Relaxed structures: Mg2C

In Mg2C, a fraction x of the Mg atoms was replaced by Cd. Every composition used one cell of 12 atoms with 8 of these sites, and the atoms and the lattice relaxed.

Mg5Cd3C4 (P-43m), unstable to distortion according to a learned potential, relaxed in PBEsol (our DFT code):
{"group": "P-43m", "cell": {"a": 5.541}, "sites": [["C", "4e", 0.2401, 0.2401, 0.7599], ["Cd", "3c", 0, 0.5, 0.5], ["Mg", "1a", 0, 0, 0], ["Mg", "1b", 0.5, 0.5, 0.5], ["Mg", "3d", 0, 0, 0.5]]}

Mg5Cd3C4 (P-43m), unstable to distortion according to a learned potential, relaxed in HISS (our DFT code):
{"group": "P-43m", "cell": {"a": 5.526}, "sites": [["C", "4e", 0.2408, 0.2408, 0.7592], ["Cd", "3c", 0, 0.5, 0.5], ["Mg", "1a", 0, 0, 0], ["Mg", "1b", 0.5, 0.5, 0.5], ["Mg", "3d", 0, 0, 0.5]]}

Mg5Cd3C4 (P-43m), unstable to distortion according to a learned potential, relaxed in HSE06 (our DFT code):
{"group": "P-43m", "cell": {"a": 5.553}, "sites": [["C", "4e", 0.2401, 0.2401, 0.7599], ["Cd", "3c", 0, 0.5, 0.5], ["Mg", "1a", 0, 0, 0], ["Mg", "1b", 0.5, 0.5, 0.5], ["Mg", "3d", 0, 0, 0.5]]}

Mg3Cd5C4 (P-43m), unstable to distortion according to a learned potential, relaxed in PBEsol (our DFT code):
{"group": "P-43m", "cell": {"a": 5.634}, "sites": [["C", "4e", 0.2582, 0.2582, 0.7418], ["Cd", "1a", 0, 0, 0], ["Cd", "1b", 0.5, 0.5, 0.5], ["Cd", "3d", 0, 0, 0.5], ["Mg", "3c", 0, 0.5, 0.5]]}

Mg3Cd5C4 (P-43m), unstable to distortion according to a learned potential, relaxed in LDA (VASP):
{"group": "P-43m", "cell": {"a": 5.584}, "sites": [["C", "4e", 0.2583, 0.2583, 0.7417], ["Cd", "1a", 0, 0, 0], ["Cd", "1b", 0.5, 0.5, 0.5], ["Cd", "3d", 0, 0, 0.5], ["Mg", "3c", 0, 0.5, 0.5]]}

Mg3Cd5C4 (P-43m), unstable to distortion according to a learned potential, relaxed in HISS (our DFT code):
{"group": "P-43m", "cell": {"a": 5.63}, "sites": [["C", "4e", 0.2575, 0.2575, 0.7425], ["Cd", "1a", 0, 0, 0], ["Cd", "1b", 0.5, 0.5, 0.5], ["Cd", "3d", 0, 0, 0.5], ["Mg", "3c", 0, 0.5, 0.5]]}

Mg3Cd5C4 (P-43m), unstable to distortion according to a learned potential, relaxed in HSE06 (our DFT code):
{"group": "P-43m", "cell": {"a": 5.661}, "sites": [["C", "4e", 0.2579, 0.2579, 0.7421], ["Cd", "1a", 0, 0, 0], ["Cd", "1b", 0.5, 0.5, 0.5], ["Cd", "3d", 0, 0, 0.5], ["Mg", "3c", 0, 0.5, 0.5]]}

MgCd7C4 (P-43m), unstable to distortion according to a learned potential, relaxed in PBEsol (our DFT code):
{"group": "P-43m", "cell": {"a": 5.729}, "sites": [["C", "4e", 0.2602, 0.2602, 0.2602], ["Cd", "1a", 0, 0, 0], ["Cd", "3c", 0, 0.5, 0.5], ["Cd", "3d", 0, 0, 0.5], ["Mg", "1b", 0.5, 0.5, 0.5]]}

MgCd7C4 (P-43m), unstable to distortion according to a learned potential, relaxed in HISS (our DFT code):
{"group": "P-43m", "cell": {"a": 5.733}, "sites": [["C", "4e", 0.2594, 0.2594, 0.2594], ["Cd", "1a", 0, 0, 0], ["Cd", "3c", 0, 0.5, 0.5], ["Cd", "3d", 0, 0, 0.5], ["Mg", "1b", 0.5, 0.5, 0.5]]}

MgCd7C4 (P-43m), unstable to distortion according to a learned potential, relaxed in HSE06 (our DFT code):
{"group": "P-43m", "cell": {"a": 5.768}, "sites": [["C", "4e", 0.2601, 0.2601, 0.2601], ["Cd", "1a", 0, 0, 0], ["Cd", "3c", 0, 0.5, 0.5], ["Cd", "3d", 0, 0, 0.5], ["Mg", "1b", 0.5, 0.5, 0.5]]}

Cd2C (Fm-3m), relaxed in r2SCAN (our DFT code):
{"group": "Fm-3m", "cell": {"a": 5.827}, "sites": [["C", "4a", 0, 0, 0], ["Cd", "8c", 0.25, 0.25, 0.25]]}

Cd2C (Fm-3m), relaxed in PBEsol (our DFT code):
{"group": "Fm-3m", "cell": {"a": 5.777}, "sites": [["C", "4a", 0, 0, 0], ["Cd", "8c", 0.25, 0.25, 0.25]]}

Cd2C (Fm-3m), relaxed in r2SCAN+D4 (our DFT code):
{"group": "Fm-3m", "cell": {"a": 5.805}, "sites": [["C", "4a", 0, 0, 0], ["Cd", "8c", 0.25, 0.25, 0.25]]}

Cd2C (Fm-3m), relaxed in HISS (our DFT code):
{"group": "Fm-3m", "cell": {"a": 5.783}, "sites": [["C", "4a", 0, 0, 0], ["Cd", "8c", 0.25, 0.25, 0.25]]}

Cd2C (Fm-3m), relaxed in HSE06 (our DFT code):
{"group": "Fm-3m", "cell": {"a": 5.82}, "sites": [["C", "4a", 0, 0, 0], ["Cd", "8c", 0.25, 0.25, 0.25]]}
